Relaxed surfaces of TiW6N28Si14Li (R3)

Miller indices refer to the conventional cell with roughly a = 7.7 Å, c = 30.8 Å. A slab's termination, or an adsorbate's site, needn't be the most stable one. Unless it was free, the lattice is the bulk crystal's, which may come from another functional.

A (0001) slab (1 Li, 28 N, 14 Si, 1 Ti and 6 W atoms), relaxed in r2SCAN+rVV10 with the first 14 atoms held:
50
Lattice="7.6641 0 0 -3.8321 6.6373 0 0 0 23.1846" pbc="T T F"
Ti 0 4.425 10.832
W 3.29 0.634 10.852
W 0.562 1.573 10.863
W 5.47 2.532 10.852
W 2.736 3.471 10.852
W -2.751 5.364 10.863
W 2.189 6.337 10.863
N 1.654 0.302 12.118
N 6.576 1.281 12.118
N 3.832 2.212 12.101
N 1.1 3.157 12.071
N -1.649 4.106 12.071
N 3.267 5.054 12.118
N 0.548 6.012 12.071
N 0 0 7.396
N 4.93 0.949 7.387
N 2.189 1.894 7.387
N -0.548 2.846 7.395
N 4.378 3.795 7.387
N 1.641 4.74 7.395
N -1.093 5.689 7.395
Si 1.645 0.314 7.877
Si 6.57 1.268 7.877
Si 3.832 2.212 7.867
Si 1.094 3.16 7.898
Si -1.642 4.11 7.898
Si 3.281 5.056 7.877
Si 0.548 6.004 7.898
N 1.643 0.309 9.619
N 6.575 1.269 9.619
N 3.832 2.212 9.611
N 1.106 3.144 9.624
N -1.662 4.108 9.624
N 3.278 5.06 9.619
N 0.556 6.023 9.624
Si 1.11 3.142 13.744
Si -1.667 4.105 13.744
Si 0.556 6.028 13.744
Si 1.643 0.312 13.831
Si 6.573 1.267 13.831
Si 3.832 2.212 13.815
Si 3.28 5.058 13.831
N 4.928 0.949 14.349
N 2.189 1.895 14.349
N 4.378 3.794 14.349
N 0 0 14.364
N -0.536 2.878 14.375
N 1.608 4.734 14.375
N -1.072 5.662 14.375
Li 0 4.425 15.776

A (0001) slab (2 Li, 56 N, 28 Si, 2 Ti and 12 W atoms), relaxed in r2SCAN+rVV10 with the first 42 atoms held:
100
Lattice="7.6641 0 0 0 13.2747 0 0 0 25.129" pbc="T T F"
N 3.832 2.212 11.545
N 0 8.85 11.545
N 1.639 0.307 11.564
N 6.579 1.265 11.564
N 1.105 3.145 11.56
N 6.003 4.108 11.56
N 3.279 5.064 11.564
N 0.556 6.022 11.56
N 5.471 6.945 11.564
N 2.747 7.903 11.564
N 4.938 9.782 11.56
N 2.171 10.745 11.56
N 7.111 11.702 11.564
N 4.388 12.66 11.56
W 3.29 0.634 12.796
W 0.562 1.573 12.807
W 5.47 2.532 12.796
W 2.736 3.471 12.796
Ti 0 4.425 12.777
W 4.913 5.364 12.807
W 2.189 6.337 12.807
W 7.122 7.271 12.796
W 4.394 8.21 12.807
W 1.638 9.169 12.796
W 6.568 10.109 12.796
Ti 3.832 11.062 12.777
W 1.081 12.001 12.807
W 6.021 12.975 12.807
N 3.832 2.212 14.045
N 1.1 3.157 14.015
N 6.015 4.106 14.015
N 0.548 6.012 14.015
N 0 8.85 14.045
N 4.933 9.794 14.015
N 2.183 10.743 14.015
N 4.38 12.649 14.015
N 1.654 0.302 14.063
N 6.576 1.281 14.063
N 3.267 5.054 14.063
N 5.486 6.939 14.063
N 2.744 7.918 14.063
N 7.099 11.692 14.063
Li 1.106 11.996 7.811
N 4.93 0.945 9.31
N 2.19 1.893 9.315
N 7.118 2.841 9.324
N 4.379 3.796 9.317
N 1.644 4.742 9.327
N 6.572 5.69 9.327
N 3.835 6.637 9.331
N 1.101 7.591 9.315
N 6.024 8.532 9.313
N 3.283 9.481 9.322
N 0.553 10.462 9.274
N 5.469 11.377 9.32
N 2.706 12.321 9.283
N 0.018 13.252 9.288
Si 6.566 1.275 9.831
Si 3.837 2.221 9.817
Si 1.093 3.17 9.848
Si 6.023 4.113 9.845
Si 3.283 5.057 9.83
Si 0.549 6.004 9.846
Si 5.479 6.947 9.831
Si 2.74 7.894 9.834
Si 0 8.841 9.814
Si 4.38 12.646 9.848
Si 1.652 0.343 9.872
Si 4.927 9.788 9.852
Si 2.207 10.725 9.886
Si 7.088 11.689 9.872
Si 1.108 3.141 15.697
Si 5.998 4.105 15.697
Si 0.554 6.031 15.697
Si 4.925 9.803 15.737
Si 2.195 10.747 15.737
Si 4.38 12.635 15.737
Si 1.647 0.304 15.785
Si 6.568 1.259 15.788
Si 3.832 2.203 15.771
Si 3.28 5.059 15.784
Si 5.474 6.959 15.787
Si 2.742 7.914 15.784
Si 0 8.859 15.775
Si 7.113 11.692 15.788
N 0.002 0.005 16.293
N 4.927 0.948 16.281
N 2.187 1.9 16.281
N 7.126 2.878 16.312
N 4.378 3.792 16.284
N 1.606 4.734 16.312
N 6.59 5.662 16.312
N 3.831 6.633 16.297
N 1.093 7.583 16.281
N 6.023 8.533 16.28
N 3.289 9.488 16.27
N 0.553 10.432 16.277
N 5.471 11.377 16.269
N 2.743 12.322 16.27
Li 7.663 4.426 17.767

A (10-11) slab (2 Li, 56 N, 28 Si, 2 Ti and 12 W atoms, net moment 1.8 μB), relaxed in r2SCAN+rVV10 with the first 39 atoms held:
100
Lattice="7.6641 0 0 -3.8321 10.6219 0 0 0 28.451" pbc="T T F"
N -1.646 7.739 11.818
Si 1.645 3.782 12.014
N 2.747 10.07 11.96
N 0 4.34 12.212
W 3.29 0.784 12.321
Si 2.724 8.39 12.299
N 1.654 2.092 12.382
N 1.103 7.935 12.738
Si 4.387 3.886 12.934
N -2.193 10.269 12.897
W 6.021 0.989 13.232
N 2.759 4.543 13.164
Si -2.167 8.591 13.244
N 4.38 2.239 13.299
N 3.832 8.136 13.665
N 0.556 10.457 13.8
Si -0.554 4.175 13.862
N 5.441 4.736 14.073
Li 3.832 6.231 14.071
W 1.081 1.192 14.184
N -0.565 2.485 14.225
Si 0.549 8.783 14.175
N -1.096 8.339 14.589
N 7.111 0.039 14.736
Si 2.168 4.286 14.812
N 0.547 4.915 14.996
Ti 3.832 1.358 15.109
Si 3.275 8.991 15.12
N 2.183 2.636 15.163
N 1.645 8.537 15.519
N 2.171 0.234 15.673
Si 4.941 4.486 15.753
N 3.296 5.123 15.89
W 6.568 1.576 16.037
Si -1.642 9.177 16.027
N 4.933 2.833 16.091
N 4.375 8.724 16.442
N 4.938 0.434 16.615
Si 0 4.753 16.648
N 3.448 1.089 7.551
N 1.685 3.407 7.623
Si 3.153 2.731 7.68
W 1.029 10.423 7.731
N -0.384 9.176 8.093
Si 6.052 2.988 8.273
N 6.085 1.257 8.535
N 4.406 3.528 8.546
Ti 0.009 0 8.649
Si -0.684 7.721 8.865
N -2.163 7.102 9.084
N 2.252 9.424 9.059
Si 1.108 3.202 9.174
N -0.535 3.717 9.445
W 2.742 0.18 9.491
N 1.137 1.464 9.548
Si 2.217 7.731 9.512
N 0.569 7.346 9.984
N -2.699 9.663 10.071
Si 3.834 3.395 10.188
W 5.505 0.383 10.433
N 2.195 3.924 10.391
Si -2.732 7.919 10.421
N 3.849 1.66 10.495
N 3.288 7.566 10.894
N 0.015 9.856 11.011
Si -1.081 3.582 11.075
N 4.939 4.111 11.307
W 0.566 0.596 11.373
N 6.575 1.87 11.417
Si -0.004 8.143 11.429
N -1.623 5.277 16.823
W 1.649 1.765 16.968
N 0.019 3.03 17.042
Si 1.095 9.345 16.982
N -0.558 8.968 17.334
N 0.012 0.627 17.551
Si 2.825 5.017 17.626
N 1.138 5.491 17.726
Si 3.806 9.489 17.885
W 4.458 1.979 17.954
N 2.778 3.246 17.954
N 2.188 9.098 18.274
N 2.777 0.857 18.478
Si 5.436 5.225 18.567
N 3.867 5.738 18.652
N 5.579 3.46 18.826
Si -1.032 9.756 18.836
W -0.622 2.171 18.897
Si 0.36 5.232 19.222
N -2.695 9.312 19.187
N 5.543 0.969 19.348
N -1.038 5.983 19.547
W 2.038 2.364 19.69
Si 1.596 9.862 19.841
N 0.746 3.736 19.858
N -0.005 9.384 20.079
N 0.753 1.167 20.403
Li -0.949 7.677 20.439
Si -3.529 10.169 20.432
N 2.761 9.589 21.022

A (01-12) slab (2 Li, 56 N, 28 Si, 2 Ti and 12 W atoms, net moment 1.2 μB), relaxed in r2SCAN+rVV10 with the first 46 atoms held:
100
Lattice="7.6641 0 0 0 11.2921 0 0 0 28.9015" pbc="T T F"
Si 1.665 1.766 11.711
N 0 1.151 11.795
N 7.128 8.699 11.883
Si 3.832 7.96 12.29
N 1.639 3.338 12.392
N 6.576 6.018 12.475
Si 4.381 1.387 12.584
W 3.29 4.6 12.574
N 2.736 0.786 12.667
N 2.189 8.298 12.779
N 4.388 2.973 13.239
Si 6.573 7.605 13.163
W 6.021 4.244 13.438
N 1.654 5.635 13.376
N 5.477 0.413 13.542
Si 7.107 1.014 13.477
N 4.928 7.927 13.65
Si 1.645 7.229 14.047
N 7.111 2.601 14.122
N 4.38 5.228 14.211
Si 2.19 0.645 14.325
W 1.081 3.862 14.333
N 0.543 0.036 14.404
N 0 7.571 14.529
Si 4.387 6.785 14.859
N 2.171 2.222 15
N 7.099 4.896 15.11
Si 4.925 0.273 15.2
Ti 3.832 3.466 15.185
N 3.283 10.961 15.288
N 2.759 7.19 15.425
Si 7.11 6.488 15.785
N 4.938 1.845 15.887
N 2.183 4.481 15.964
W 6.568 3.111 16.07
Si 0 11.161 16.058
N 6.018 10.579 16.161
N 5.441 6.826 16.28
Si 2.168 6.032 16.626
N 0 1.466 16.738
N 4.933 4.109 16.838
W 1.638 2.743 16.935
Si 2.724 10.836 16.93
N 1.103 10.211 17.027
N 0.547 6.441 17.138
Li 3.832 8.05 17.138
N 1.69 2.964 7.472
Si 3.161 3.615 7.658
N 3.461 5.248 7.835
Si 6.057 3.232 8.19
N 4.409 2.642 8.343
W 4.857 6.497 8.308
N 6.091 4.883 8.766
N 3.429 7.648 8.854
Si 1.109 2.874 9.031
Ti 7.662 6.109 9.136
N 7.135 2.276 9.211
N 1.129 4.495 9.734
N 6.054 7.175 9.788
W 2.739 5.756 9.916
Si 3.166 8.933 9.901
Si 3.836 2.465 9.986
N 2.187 1.908 10.076
Li 0.262 10.836 10.083
N 1.673 9.495 10.242
Si 6.088 8.915 10.416
N 3.84 4.104 10.609
N 1.141 6.775 10.697
Si 6.574 2.143 10.848
W 5.507 5.374 10.799
N 4.943 1.544 10.935
N 4.397 9.038 11.06
Si 1.087 8.404 11.408
N 6.584 3.744 11.493
N 3.838 6.362 11.583
W 0.568 5.007 11.696
Si 4.942 5.685 17.547
N 2.727 1.137 17.684
N 0.004 3.731 17.727
W 4.436 2.383 17.843
N 3.798 9.861 17.766
Si 5.406 10.308 17.837
N 3.287 6.072 17.946
N 5.57 0.715 18.368
Si 7.652 5.381 18.401
Si 0.268 10.241 18.549
N 2.746 3.376 18.591
W 6.994 1.906 18.68
N 6.557 9.417 18.675
N 6.038 5.684 18.85
Si 2.821 5.026 19.338
N 0.59 0.368 19.439
N 5.493 3.047 19.356
W 1.983 1.711 19.574
N 1.141 5.348 19.696
Si 5.449 4.635 20.238
N 3.882 5.029 20.568
N 1.28 2.817 20.826
Si 0.469 4.305 20.878
N 6.643 4.503 21.405

A (01-12) slab (3 Li, 84 N, 42 Si, 3 Ti and 18 W atoms, net moment 1.4 μB), relaxed in r2SCAN+rVV10 with the first 45 atoms held:
150
Lattice="7.6641 0 0 0 11.2921 0 0 0 35.008" pbc="T T F"
Si 4.387 6.785 14.859
N 2.171 2.222 15
N 7.099 4.896 15.11
Si 4.925 0.273 15.2
Ti 3.832 3.466 15.185
N 3.283 10.961 15.288
N 2.759 7.19 15.425
Si 7.11 6.488 15.785
N 4.938 1.845 15.887
N 2.183 4.481 15.964
W 6.568 3.111 16.07
Si 0 11.161 16.058
N 6.018 10.579 16.161
N 5.441 6.826 16.28
Si 2.168 6.032 16.626
N 0 1.466 16.738
N 4.933 4.109 16.838
W 1.638 2.743 16.935
Si 2.724 10.836 16.93
N 1.103 10.211 17.027
N 0.547 6.441 17.138
Li 3.832 8.05 17.138
Si 4.941 5.656 17.511
N 2.747 1.113 17.617
N 0 3.766 17.718
W 4.394 2.377 17.821
Si 5.497 10.457 17.818
N 3.832 9.843 17.901
N 3.296 6.098 17.989
Si 0 5.359 18.396
N 5.471 0.737 18.499
N 2.744 3.418 18.582
W 7.122 1.999 18.681
Si 0.549 10.078 18.69
N 6.568 9.477 18.774
N 6.021 5.697 18.886
N 0.556 0.372 19.345
Si 2.741 5.004 19.27
W 2.189 1.643 19.544
N 5.486 3.034 19.483
N 1.645 9.104 19.648
Si 3.275 9.705 19.583
N 1.096 5.326 19.756
N 3.279 0 20.228
Si 5.477 4.628 20.153
N 1.701 3 7.482
Si 3.166 3.664 7.67
N 3.46 5.299 7.85
Si 6.06 3.275 8.191
W 4.868 6.544 8.314
N 4.413 2.682 8.35
N 6.097 4.926 8.765
N 3.439 7.696 8.884
Si 1.114 2.91 9.038
Ti 0 6.153 9.14
N 7.138 2.309 9.206
N 1.134 4.535 9.732
N 6.063 7.221 9.803
W 2.745 5.801 9.922
Si 3.836 2.493 9.992
Si 3.181 8.965 9.95
Li 0.277 10.851 10.033
N 2.187 1.933 10.087
N 1.689 9.53 10.303
Si 6.101 8.951 10.454
N 3.846 4.14 10.6
N 1.144 6.812 10.713
Si 6.569 2.169 10.838
W 5.51 5.409 10.799
N 4.941 1.561 10.943
N 4.41 9.08 11.116
Si 1.097 8.423 11.445
N 6.587 3.767 11.483
N 3.851 6.409 11.596
Si 1.656 1.78 11.724
W 0.568 5.036 11.689
N 0.003 1.163 11.774
N 7.133 8.697 11.943
Si 3.85 8.002 12.348
N 1.639 3.379 12.369
N 6.575 6.032 12.47
Si 4.379 1.396 12.596
W 3.299 4.633 12.553
N 2.736 0.814 12.68
N 2.204 8.303 12.828
N 4.388 2.999 13.223
Si 6.585 7.632 13.164
Si 7.111 0.991 13.448
W 6.024 4.254 13.428
N 1.656 5.648 13.366
N 5.471 0.425 13.546
N 4.945 7.924 13.683
N 7.113 2.6 14.104
Si 1.643 7.243 14.058
N 4.382 5.23 14.198
Si 2.187 0.64 14.326
W 1.082 3.87 14.322
N 0.542 0.039 14.407
N 0 7.561 14.541
N 0.551 2.631 20.315
Si 6.041 9.326 20.444
W 4.914 1.255 20.455
N 4.392 8.753 20.498
N 3.832 4.957 20.617
Si 0.547 4.225 21.005
N 6.006 10.919 21.126
N 3.276 2.268 21.217
Ti 0.007 0.864 21.312
Si 1.098 8.932 21.312
N 7.116 8.385 21.403
N 6.575 4.564 21.486
Si 3.28 3.882 21.881
N 1.126 10.533 22.02
N 6.011 1.865 22.092
Si 3.837 8.552 22.134
W 2.754 0.487 22.197
N 2.218 7.996 22.213
N 1.637 4.173 22.355
Si 6.04 3.477 22.743
N 3.867 10.158 22.886
N 1.125 1.455 22.968
W 5.509 0.116 23.063
N 4.954 7.61 23.097
Si 6.646 8.095 23.097
N 4.397 3.827 23.201
Si 1.107 3.056 23.61
N 3.862 1.122 23.84
N 6.608 9.754 23.799
N 0.063 7.164 23.94
Si 1.619 7.782 23.911
W 0.635 11.014 23.979
N 7.138 3.435 24.07
Si 3.825 2.794 24.472
N 1.727 9.419 24.535
Si 4.135 7.563 24.608
N 6.606 0.724 24.748
N 2.723 6.784 24.745
N 2.201 3.143 24.931
Li 1.089 5.544 24.915
W 3.219 10.668 24.88
Si 6.652 2.39 25.436
N 1.755 0.474 25.525
N 4.557 8.917 25.52
W 5.833 10.319 25.631
N 4.972 2.745 25.778
Si 1.611 2.07 26.367
N 4.562 0.093 26.527
N 0.033 2.442 26.681
Si 4.168 1.703 26.879
N 2.788 2.138 27.557

A (11-20) slab (3 Li, 84 N, 42 Si, 3 Ti and 18 W atoms, net moment 2 μB), relaxed in r2SCAN+rVV10 with the first 65 atoms held:
150
Lattice="11.2921 0 0 -5.2018 12.213 0 0 0 26.7827" pbc="T T F"
Si 7.672 0.863 11.202
N 9.269 1.543 11.202
N 0.277 2.523 11.202
Si 1.87 3.201 11.202
Ti 8.668 6.097 11.202
Li 1.96 8.049 11.202
N 3.752 8.812 11.202
N -1.12 11.547 11.202
N 2.952 1.943 11.749
N 2.637 11.422 11.745
Si 6.589 3.495 11.751
N 8.174 4.15 11.758
N -0.863 5.122 11.75
Si 0.695 5.77 11.757
W -3.714 8.732 11.764
N 6.721 1.832 12.305
N 1.837 4.561 12.298
Si 5.474 6.111 12.295
N 7.047 6.798 12.308
N -1.982 7.749 12.303
Si -0.435 8.422 12.311
W -4.829 11.351 12.283
W 10.545 1.739 12.84
N 5.615 4.453 12.847
N 0.736 7.191 12.811
N 5.939 9.41 12.841
Si -1.462 11.064 12.847
Si 4.367 8.729 12.867
N -3.056 10.394 12.856
N 0.991 0.769 13.385
Si 2.543 1.43 13.37
W -1.847 4.349 13.391
N 4.489 7.073 13.388
N -0.393 9.797 13.391
Si 3.246 11.343 13.392
N 4.823 12.018 13.373
Si 7.346 1.734 13.926
N 8.915 2.422 13.949
N -0.072 3.387 13.946
Si 1.515 4.075 13.943
W 8.312 6.982 13.938
N 3.387 9.685 13.938
N 3.701 0.23 13.961
N 7.472 0.093 14.485
N 2.608 2.794 14.498
Si 6.216 4.388 14.477
N 7.803 5.033 14.481
N -1.194 6.022 14.469
Si 0.398 6.696 14.48
W 7.201 9.592 14.492
Li 4.561 1.942 15.034
N 6.353 2.706 15.034
N 1.481 5.44 15.034
Si 5.071 6.969 15.034
N 6.668 7.65 15.034
N -2.324 8.629 15.034
Si -0.731 9.308 15.034
Ti 6.067 12.203 15.034
W -1.113 2.626 15.596
N 5.237 5.316 15.577
N 0.351 8.05 15.581
Si 3.988 9.601 15.583
N 5.574 10.257 15.59
N -3.463 11.228 15.582
Si -1.906 11.877 15.589
Ti -5.176 12.161 7.42
N 5.51 10.358 7.729
N -3.45 11.359 7.728
W -1.158 2.72 7.985
Si 4.15 9.559 8.215
Si -1.927 11.771 8.216
N 9.614 0.763 8.326
N 0.613 1.742 8.329
Si 8.035 0.012 8.441
Si 2.242 2.354 8.444
W 9.048 5.216 8.507
N 4.017 7.966 8.529
N -0.698 10.745 8.514
N 8.441 3.29 8.899
N -0.409 4.349 8.9
N 3.315 1.101 9.026
Si 6.828 2.584 9.005
Si 1.221 5.02 9.001
N 3.019 10.59 9.037
W 7.968 7.764 9.083
N 7.279 5.907 9.277
N -1.532 6.953 9.295
Si 5.707 5.174 9.525
Si 0.057 7.588 9.48
W -4.439 10.465 9.464
N 7.094 0.96 9.575
N 2.211 3.701 9.577
Si 4.698 7.814 10.038
W -0.374 0.883 10.057
N 5.961 3.563 10.149
N 6.309 8.542 10.066
N -2.678 9.502 10.064
Si -1.025 10.202 10.052
N 1.113 6.339 10.169
W 9.794 3.488 10.642
N 5.216 11.149 10.61
N -3.81 12.123 10.61
Si 3.017 0.594 10.672
N 4.871 6.201 10.662
N 0.004 8.895 10.668
Si 3.604 10.484 10.675
Si 2.189 2.312 16.135
N 4.135 7.957 16.063
N -0.781 10.674 16.073
Si 2.854 12.191 16.117
N 9.676 0.724 16.178
N 0.585 1.642 16.18
W -2.258 5.314 16.176
N 3.325 1.09 16.577
N 3.026 10.582 16.609
N 8.559 3.325 16.722
N -0.489 4.292 16.724
Si 1.155 5.066 16.748
Si 6.896 2.676 16.758
W 7.925 7.848 16.759
N 7.09 0.992 17.157
N 2.187 3.716 17.161
N 7.403 5.93 17.154
N -1.602 6.89 17.153
Si 5.826 5.168 17.276
Si 0.017 7.538 17.264
W -4.426 10.406 17.297
N 5.939 3.573 17.717
N 1.128 6.369 17.749
N 6.296 8.523 17.72
N -2.692 9.543 17.694
Si 4.661 7.885 17.789
Si -1.042 10.129 17.781
W 10.899 0.8 17.89
N 4.836 6.222 18.209
N 0.046 8.932 18.213
N 5.129 11.231 18.226
N -3.829 12.15 18.206
Si 3.001 0.615 18.34
W -1.407 3.327 18.312
Si 3.513 10.411 18.364
Si 7.811 0.655 18.679
Si 1.929 2.978 18.686
N 3.627 8.798 18.707
N -1.139 11.551 18.734
N 9.151 1.677 18.903
N 0.268 2.802 18.95
Li 1.831 8.042 18.973
N 3.015 1.974 19.299
N 2.535 11.4 19.308

A (21-31) slab (5 Li, 140 N, 70 Si, 5 Ti and 30 W atoms, net moment 3.2 μB), relaxed in r2SCAN+rVV10 with the first 93 atoms held:
250
Lattice="11.2921 0 0 3.4894 18.7161 0 0 0 27.0965" pbc="T T F"
N 9.683 6.283 11.287
Si 2.874 11.735 11.313
W 4.978 14.409 11.33
Si 11.234 6.933 11.407
N 7.571 17.279 11.356
N 3.014 9.999 11.514
N 4.446 12.405 11.466
Si 7.672 0.06 11.669
W 9.801 2.738 11.676
N 1.1 5.637 11.74
N 6.71 13.337 11.656
N 9.269 0.726 11.809
Si 8.256 13.993 11.802
N 11.328 17.046 11.863
N 11.569 1.685 12.009
Si 4.745 7.117 12.014
W 6.845 9.786 12.025
N 9.427 12.686 12.04
Si 1.87 2.349 12.148
N 4.871 5.396 12.225
N 6.314 7.785 12.176
N 2.952 1.005 12.426
N 8.619 8.73 12.371
Si 13.058 14.18 12.409
W 3.862 16.866 12.375
Si 10.206 9.404 12.51
N 3.338 14.852 12.523
N 13.18 12.452 12.58
Si 6.589 2.524 12.746
Ti 8.668 5.183 12.741
N 5.635 15.812 12.739
N 11.3 8.037 12.79
N 6.721 0.782 12.947
N 8.174 3.164 12.887
Si 7.229 16.47 12.868
N 10.429 4.116 13.078
Li 1.96 7.094 13.141
Si 3.615 9.601 13.096
W 5.711 12.251 13.1
N 8.298 15.118 13.141
Si 11.987 4.75 13.218
N 5.202 10.232 13.232
N 3.752 7.841 13.297
N 7.497 11.202 13.423
W 10.545 0.582 13.452
N 1.837 3.455 13.5
Si 11.937 16.631 13.458
Si 9.089 11.86 13.572
N 13.514 17.296 13.577
N 12.078 14.897 13.653
Si 5.474 4.974 13.814
W 7.578 7.648 13.831
N 4.481 18.237 13.787
Si 2.543 0.172 13.908
N 10.172 10.518 13.857
N 5.615 3.237 14.015
N 7.047 5.643 13.967
N 9.31 6.575 14.157
Si 2.47 12.014 14.17
W 4.6 14.692 14.176
N 7.19 17.591 14.241
Si 10.857 7.232 14.302
N 4.067 12.68 14.309
N 2.637 10.284 14.363
Si 7.346 0.355 14.514
W 9.445 3.024 14.526
N 12.028 5.925 14.54
N 6.367 13.639 14.51
Si 7.96 14.303 14.649
N 8.915 1.024 14.677
N 10.961 17.35 14.725
N 11.22 1.968 14.872
Si 4.367 7.418 14.91
W 6.463 10.105 14.875
N 9.042 12.96 14.926
Si 1.515 2.642 15.01
N 5.939 8.09 15.023
N 4.489 5.69 15.081
N 8.236 9.05 15.239
Si 12.679 14.478 15.246
Ti 3.466 17.137 15.242
N 2.608 1.276 15.291
Si 9.83 9.708 15.368
N 12.812 12.737 15.448
N 2.973 15.118 15.387
Li 4.561 0.332 15.641
Si 6.216 2.84 15.596
W 8.312 5.489 15.6
N 10.899 8.356 15.641
N 5.228 16.071 15.579
N 7.803 3.471 15.733
Si 6.785 16.704 15.718
N 6.353 1.079 15.798
N 8.946 12.816 7.188
N 10.997 3.374 7.274
N 5.933 9.894 7.289
W 6.828 11.644 7.519
N 4.502 7.342 7.615
Si 1.242 3.879 7.746
Si 4.595 8.968 7.654
N 14.217 16.809 7.687
N 2.558 2.87 7.84
Ti 3.554 18.613 7.784
Li 4.43 2.316 7.894
N 8.288 10.539 7.85
N 5.264 17.784 7.903
N 7.731 5.203 8.001
Si 9.809 11.416 7.972
N 12.706 14.329 8.028
Si 12.851 15.951 8.03
W 8.436 6.977 8.194
N 10.914 10.163 8.188
N 10.136 6.257 8.288
N 4.778 12.276 8.275
N 6.25 2.71 8.363
Si 6.373 4.345 8.392
Si 3.205 11.465 8.38
Si 6.771 18.076 8.484
Si 11.771 6.738 8.556
W 5.3 14.136 8.575
N 8.007 17.023 8.555
N 3.443 9.758 8.672
N 7.026 13.244 8.715
N 9.656 0.563 8.781
W 10.265 2.563 8.816
N 1.396 5.257 8.825
Si 8.731 13.549 8.785
Si 11.56 18.533 8.776
N 11.728 16.801 9.043
Si 5.051 6.851 9.105
W 7.201 9.488 9.144
N 0.627 1.411 9.169
Si 2.225 2.047 9.281
N 6.69 7.518 9.287
N 5.235 5.139 9.396
N 9.864 12.417 9.448
N 8.979 8.485 9.5
Si 10.647 9.23 9.537
Si 13.364 13.862 9.473
W 4.254 16.573 9.457
N 3.35 0.74 9.572
N 2.324 12.168 9.729
N 3.673 14.59 9.68
Si 6.921 2.221 9.844
W 9.091 4.911 9.824
N 11.655 7.802 9.943
N 6.019 15.548 9.875
N 8.538 2.922 9.953
Si 7.704 16.174 9.953
N 7.127 0.515 10.087
Ti 6.068 11.937 10.25
N 8.705 14.756 10.23
N 10.842 3.887 10.266
Si 3.968 9.279 10.262
Si 1.177 4.52 10.39
N 5.57 9.951 10.376
N 4.141 7.555 10.463
W 10.906 0.302 10.57
N 7.826 10.876 10.576
Li 10.631 13.859 10.646
Si 12.295 16.349 10.623
N 2.206 3.158 10.665
N 13.9 17.005 10.708
Si 9.43 11.489 10.781
N 12.445 14.601 10.833
W 7.95 7.362 10.943
N 4.887 17.978 10.906
Si 5.837 4.669 10.984
N 7.444 5.343 11.043
N 10.53 10.189 11.032
Si 6.515 18.623 11.091
N 6.011 2.95 11.171
N 10.084 4.438 15.939
Si 3.219 9.861 15.954
W 5.328 12.561 15.977
N 7.876 15.387 15.985
Si 11.711 5.099 16.067
N 4.825 10.539 16.113
N 3.427 8.144 16.155
N 1.452 3.725 16.346
N 7.095 11.492 16.306
Si 11.541 16.903 16.294
W 10.156 0.906 16.357
Si 8.725 12.162 16.428
N 11.712 15.211 16.459
N 13.139 17.633 16.489
Si 5.042 5.216 16.656
W 7.212 7.957 16.665
N 9.757 10.814 16.694
N 4.055 18.538 16.678
Si 2.165 0.475 16.774
N 5.24 3.532 16.827
N 6.658 5.936 16.792
N 8.948 6.891 17.033
N 6.803 17.915 16.957
Si 13.303 12.341 17.083
W 4.191 15.014 17.06
Si 10.585 7.629 17.232
N 2.25 10.602 17.182
N 3.672 13.005 17.205
W 9.019 3.373 17.433
N 11.638 6.226 17.376
Si 6.888 0.69 17.485
N 5.919 13.949 17.46
N 10.574 17.665 17.527
N 8.53 1.376 17.597
Si 7.55 14.702 17.607
Ti 6.126 10.421 17.729
N 10.79 2.296 17.828
Si 3.934 7.742 17.812
N 8.584 13.283 17.779
N 4.165 6.022 17.939
N 5.6 8.402 17.928
Si 1.169 2.977 17.96
N 2.206 1.58 18.101
Si 12.232 14.71 18.13
N 7.916 9.283 18.208
N 12.352 13.044 18.226
N 13.829 15.491 18.151
W 14.387 17.371 18.158
Si 9.608 9.992 18.309
W 7.88 5.751 18.424
N 4.831 16.479 18.352
Si 5.763 2.994 18.544
N 7.376 3.808 18.498
N 10.647 8.721 18.458
Si 6.456 17.067 18.525
N 5.889 1.344 18.593
Si 11.261 5.181 18.696
Si 2.861 10.073 18.692
W 4.91 12.603 18.795
N 7.538 15.854 18.792
N 9.616 4.938 18.863
Si 11.269 17.008 18.95
N 3.058 8.499 18.997
Si 8.213 12.174 19.039
W 9.947 0.935 19.155
N 1.096 4.113 19.164
Si 4.928 5.356 19.341
N 6.601 11.85 19.295
N 11.22 15.429 19.272
W 6.913 8.086 19.37
N 3.737 11.324 19.393
Li 10.931 12.627 19.384
N 12.576 17.991 19.408
Si 2.06 0.467 19.456
N 9.476 11.238 19.471
N 0.344 0.27 19.602
N 4.8 3.797 19.664
N 6.287 6.325 19.737
